Relaxed structures from a DFT study of SiHMe3 adsorbed on Si0.5Ge0.5(100)-(2×1), with one Cl on each dimer atom

They can include metastable forms and reference structures, such as a clean host or a free molecule. Learned potentials proposed many of the starting structures, and made any amorphous part.

A slab (C3Cl8Ge28H26Si29), relaxed in r2SCAN+rVV10 with the first 32 atoms held:
94
Lattice="11.0667 0 0 0 11.0667 0 0 0 32" pbc="T T F"
H 3.596 0.844 5.008
H 9.13 0.837 5.006
H 4.705 1.918 5.013
H 10.255 1.961 5.027
H 0.814 3.579 5.035
H 6.37 3.603 5.013
H 1.926 4.693 5.019
H 7.489 4.716 5.039
H 9.122 6.337 5.039
H 3.593 6.367 5
H 4.722 7.495 5.027
H 10.248 7.492 5.04
H 0.82 9.111 5.042
H 6.348 9.117 5.04
H 1.931 10.231 5.012
H 7.464 10.232 5.009
Ge 2.767 0 5.954
Ge 8.3 0 5.954
Si 0 2.767 5.954
Ge 5.533 2.767 5.954
Ge 2.767 5.533 5.954
Si 8.3 5.533 5.954
Si 0 8.3 5.954
Si 5.533 8.3 5.954
Si 1.383 1.383 7.337
Ge 6.917 1.383 7.337
Si 4.15 4.15 7.337
Ge 9.683 4.15 7.337
Si 1.383 6.917 7.337
Si 6.917 6.917 7.337
Ge 4.15 9.683 7.337
Ge 9.683 9.683 7.337
Si 2.725 2.804 8.668
Si 0.046 5.514 8.698
Ge 5.537 5.533 8.716
Ge 2.753 8.28 8.735
Si 8.258 8.302 8.682
Si 5.546 11.047 8.71
Ge 0.001 0.044 8.756
Ge 8.331 2.743 8.779
Ge 4.115 1.382 9.988
Ge 9.659 6.898 9.989
Si 1.366 4.126 10.12
Si 6.938 4.164 10.06
Si 1.4 9.701 10.057
Si 9.714 1.4 10.215
Ge 4.164 6.923 10.207
Ge 6.905 9.665 10.158
Ge 5.541 2.773 11.367
Si 8.278 5.541 11.375
Ge 11.053 8.324 11.365
Si 2.769 11.053 11.375
Si 0.033 2.766 11.564
Ge 2.729 5.493 11.587
Si 5.537 8.305 11.631
Ge 8.339 11.061 11.615
Si 1.432 1.294 12.82
Si 4.103 9.765 12.849
Ge 6.837 1.417 12.93
Ge 4.222 4.101 12.927
Ge 9.652 4.228 12.86
Si 6.968 6.845 12.851
Ge 1.296 6.966 12.913
Si 9.774 9.63 12.898
Si 5.016 0.445 14.125
Ge 3.273 2.181 14.095
Ge 7.764 3.326 14.138
Si 6.036 5.093 14.129
Si 10.551 6.037 14.139
Ge 8.814 7.779 14.088
Ge 2.248 8.876 14.099
Si 0.483 10.609 14.084
Cl 11.057 0.081 15.999
Cl 5.536 5.617 16.043
Cl 2.722 2.685 16.127
Cl 11.021 5.54 16.064
Cl 8.264 8.311 16.111
Cl 2.746 8.369 16.141
Cl 5.485 11.01 16.052
Cl 8.294 2.854 16.179
H 2.644 5.16 17.761
H 0.332 2.963 17.852
H 1.614 6.274 18.662
H 10.375 4.081 18.756
C 2.333 5.458 18.765
C 0.093 3.327 18.854
H 3.224 2.276 18.982
H 3.211 5.856 19.28
H 10.742 2.49 19.42
Si 1.607 4.016 19.716
C 2.89 2.674 19.943
H 2.49 1.842 20.526
H 3.769 3.054 20.468
H 1.192 4.508 21.062

A slab (C3Cl8Ge28H26Si29), relaxed in r2SCAN+rVV10 with the first 32 atoms held:
94
Lattice="11.0667 0 0 0 11.0667 0 0 0 32" pbc="T T F"
H 3.596 0.844 5.008
H 9.13 0.837 5.006
H 4.705 1.918 5.013
H 10.255 1.961 5.027
H 0.814 3.579 5.035
H 6.37 3.603 5.013
H 1.926 4.693 5.019
H 7.489 4.716 5.039
H 9.122 6.337 5.039
H 3.593 6.367 5
H 4.722 7.495 5.027
H 10.248 7.492 5.04
H 0.82 9.111 5.042
H 6.348 9.117 5.04
H 1.931 10.231 5.012
H 7.464 10.232 5.009
Ge 2.767 0 5.954
Ge 8.3 0 5.954
Si 0 2.767 5.954
Ge 5.533 2.767 5.954
Ge 2.767 5.533 5.954
Si 8.3 5.533 5.954
Si 0 8.3 5.954
Si 5.533 8.3 5.954
Si 1.383 1.383 7.337
Ge 6.917 1.383 7.337
Si 4.15 4.15 7.337
Ge 9.683 4.15 7.337
Si 1.383 6.917 7.337
Si 6.917 6.917 7.337
Ge 4.15 9.683 7.337
Ge 9.683 9.683 7.337
Si 2.724 2.805 8.668
Si 0.047 5.513 8.698
Ge 5.537 5.533 8.716
Ge 2.753 8.28 8.735
Si 8.259 8.3 8.682
Si 5.545 11.048 8.71
Ge 0.001 0.043 8.755
Ge 8.331 2.743 8.779
Ge 4.113 1.383 9.988
Ge 9.661 6.896 9.988
Si 1.366 4.126 10.122
Si 6.937 4.164 10.059
Si 1.399 9.701 10.057
Si 9.715 1.4 10.214
Ge 4.163 6.921 10.207
Ge 6.904 9.664 10.155
Ge 5.535 2.778 11.366
Si 8.28 5.537 11.374
Ge 11.056 8.321 11.365
Si 2.766 11.056 11.374
Si 0.033 2.764 11.566
Ge 2.729 5.492 11.591
Si 5.537 8.304 11.626
Ge 8.339 11.06 11.61
Si 1.431 1.294 12.826
Si 6.968 6.843 12.844
Si 4.101 9.765 12.84
Ge 6.836 1.419 12.917
Ge 4.22 4.101 12.937
Ge 9.652 4.225 12.863
Ge 1.297 6.965 12.92
Si 9.774 9.627 12.892
Si 5.015 0.447 14.107
Ge 3.27 2.181 14.109
Ge 7.758 3.323 14.136
Si 6.039 5.097 14.13
Si 10.549 6.034 14.143
Ge 8.814 7.777 14.079
Ge 2.249 8.881 14.097
Si 0.477 10.606 14.083
Cl 11.031 0.06 15.996
Cl 5.564 5.643 16.044
Cl 5.503 11.002 16.028
Cl 2.735 2.663 16.147
Cl 11.007 5.538 16.073
Cl 8.252 8.309 16.098
Cl 2.773 8.402 16.141
Cl 8.261 2.819 16.177
H 7.945 10.951 17.724
H 5.618 8.731 17.894
H 8.994 9.903 18.678
C 8.214 10.664 18.744
H 6.714 7.71 18.826
H 5.063 0.626 18.872
C 5.984 8.52 18.902
H 8.645 0.475 19.232
H 5.14 8.152 19.491
Si 6.729 10.042 19.702
C 5.443 0.326 19.852
H 5.859 1.214 20.332
H 4.591 11.06 20.449
H 7.186 9.67 21.073

A slab (C3Cl8Ge28H26Si29), relaxed in r2SCAN+rVV10 with the first 32 atoms held:
94
Lattice="11.0667 0 0 0 11.0667 0 0 0 32" pbc="T T F"
H 3.596 0.844 5.008
H 9.13 0.837 5.006
H 4.705 1.918 5.013
H 10.255 1.961 5.027
H 0.814 3.579 5.035
H 6.37 3.603 5.013
H 1.926 4.693 5.019
H 7.489 4.716 5.039
H 9.122 6.337 5.039
H 3.593 6.367 5
H 4.722 7.495 5.027
H 10.248 7.492 5.04
H 0.82 9.111 5.042
H 6.348 9.117 5.04
H 1.931 10.231 5.012
H 7.464 10.232 5.009
Ge 2.767 0 5.954
Ge 8.3 0 5.954
Si 0 2.767 5.954
Ge 5.533 2.767 5.954
Ge 2.767 5.533 5.954
Si 8.3 5.533 5.954
Si 0 8.3 5.954
Si 5.533 8.3 5.954
Si 1.383 1.383 7.337
Ge 6.917 1.383 7.337
Si 4.15 4.15 7.337
Ge 9.683 4.15 7.337
Si 1.383 6.917 7.337
Si 6.917 6.917 7.337
Ge 4.15 9.683 7.337
Ge 9.683 9.683 7.337
Si 2.725 2.804 8.668
Si 0.047 5.513 8.697
Ge 5.537 5.532 8.718
Ge 2.753 8.281 8.734
Si 8.259 8.301 8.682
Si 5.546 11.048 8.709
Ge 0.001 0.043 8.757
Ge 8.332 2.743 8.779
Ge 4.114 1.381 9.986
Ge 9.662 6.897 9.987
Si 1.365 4.126 10.12
Si 6.938 4.162 10.061
Si 1.402 9.702 10.059
Si 9.715 1.402 10.216
Ge 4.162 6.923 10.208
Ge 6.905 9.666 10.155
Ge 5.54 2.769 11.366
Si 8.283 5.539 11.373
Ge 11.058 8.32 11.365
Si 2.769 11.057 11.376
Si 0.034 2.766 11.568
Ge 2.726 5.492 11.588
Si 5.535 8.309 11.626
Ge 8.338 11.063 11.613
Si 1.435 1.296 12.827
Si 6.969 6.849 12.838
Si 4.103 9.769 12.848
Ge 6.834 1.414 12.932
Ge 4.216 4.094 12.924
Ge 9.654 4.23 12.866
Ge 1.295 6.963 12.923
Si 9.776 9.63 12.889
Si 5.016 0.443 14.134
Ge 3.272 2.183 14.115
Ge 7.758 3.329 14.133
Si 6.034 5.096 14.105
Ge 8.813 7.784 14.076
Ge 2.25 8.878 14.098
Si 0.481 10.607 14.081
Si 10.545 6.039 14.151
Cl 11.045 0.071 15.995
Cl 5.53 5.633 16.018
Cl 2.723 2.7 16.142
Cl 10.988 5.556 16.088
Cl 8.244 8.335 16.087
Cl 2.768 8.394 16.142
Cl 5.493 10.983 16.052
Cl 8.249 2.875 16.189
H 5.656 8.068 17.752
H 7.87 5.729 17.958
H 6.711 9.099 18.719
C 5.936 8.332 18.775
H 4.886 5.184 18.865
H 8.876 6.819 18.911
C 8.064 6.091 18.97
H 5.062 8.779 19.255
H 8.418 5.244 19.563
Si 6.529 6.837 19.738
C 5.168 5.558 19.852
H 4.272 5.977 20.316
H 5.483 4.701 20.451
H 6.867 7.285 21.12

A slab (C3Cl8Ge28H26Si29), relaxed in r2SCAN+rVV10 with the first 32 atoms held:
94
Lattice="11.0667 0 0 0 11.0667 0 0 0 32" pbc="T T F"
H 3.596 0.844 5.008
H 9.13 0.837 5.006
H 4.705 1.918 5.013
H 10.255 1.961 5.027
H 0.814 3.579 5.035
H 6.37 3.603 5.013
H 1.926 4.693 5.019
H 7.489 4.716 5.039
H 9.122 6.337 5.039
H 3.593 6.367 5
H 4.722 7.495 5.027
H 10.248 7.492 5.04
H 0.82 9.111 5.042
H 6.348 9.117 5.04
H 1.931 10.231 5.012
H 7.464 10.232 5.009
Ge 2.767 0 5.954
Ge 8.3 0 5.954
Si 0 2.767 5.954
Ge 5.533 2.767 5.954
Ge 2.767 5.533 5.954
Si 8.3 5.533 5.954
Si 0 8.3 5.954
Si 5.533 8.3 5.954
Si 1.383 1.383 7.337
Ge 6.917 1.383 7.337
Si 4.15 4.15 7.337
Ge 9.683 4.15 7.337
Si 1.383 6.917 7.337
Si 6.917 6.917 7.337
Ge 4.15 9.683 7.337
Ge 9.683 9.683 7.337
Si 2.724 2.805 8.668
Si 0.047 5.514 8.696
Ge 5.536 5.533 8.717
Ge 2.752 8.281 8.735
Si 8.258 8.302 8.682
Si 5.546 11.048 8.709
Ge 0.001 0.044 8.758
Ge 8.331 2.743 8.779
Ge 4.113 1.381 9.986
Ge 9.662 6.898 9.985
Si 1.363 4.126 10.12
Si 6.938 4.164 10.061
Si 1.4 9.702 10.059
Si 9.713 1.401 10.216
Ge 4.162 6.924 10.208
Ge 6.904 9.667 10.156
Ge 5.539 2.772 11.366
Si 8.284 5.541 11.372
Ge 11.052 8.323 11.366
Si 2.769 11.054 11.376
Si 0.031 2.767 11.566
Ge 2.724 5.494 11.586
Si 5.535 8.31 11.627
Ge 8.336 11.062 11.616
Si 1.431 1.295 12.821
Si 6.971 6.85 12.836
Ge 6.831 1.415 12.931
Ge 4.213 4.097 12.922
Ge 9.652 4.229 12.867
Ge 1.292 6.965 12.918
Si 9.771 9.628 12.897
Si 4.102 9.768 12.852
Si 5.01 0.448 14.132
Ge 3.265 2.184 14.105
Ge 7.753 3.331 14.135
Si 6.031 5.1 14.102
Ge 8.81 7.778 14.09
Ge 2.246 8.877 14.097
Si 0.48 10.608 14.08
Si 10.548 6.037 14.152
Cl 11.048 0.074 15.994
Cl 5.537 5.659 16.01
Cl 2.718 2.706 16.13
Cl 11.026 5.552 16.078
Cl 8.245 8.317 16.108
Cl 2.749 8.384 16.143
Cl 5.483 11.027 16.062
Cl 8.236 2.873 16.192
H 2.919 5.529 17.55
H 5.341 3.504 18.088
H 1.875 4.54 18.569
C 2.605 5.353 18.582
H 5.678 6.592 18.741
H 2.093 6.253 18.931
H 4.226 2.536 19.048
C 4.921 3.378 19.089
Si 4.067 4.936 19.677
C 5.265 6.373 19.729
H 5.738 3.102 19.76
H 4.773 7.278 20.09
H 6.104 6.163 20.396
H 3.56 4.7 21.061
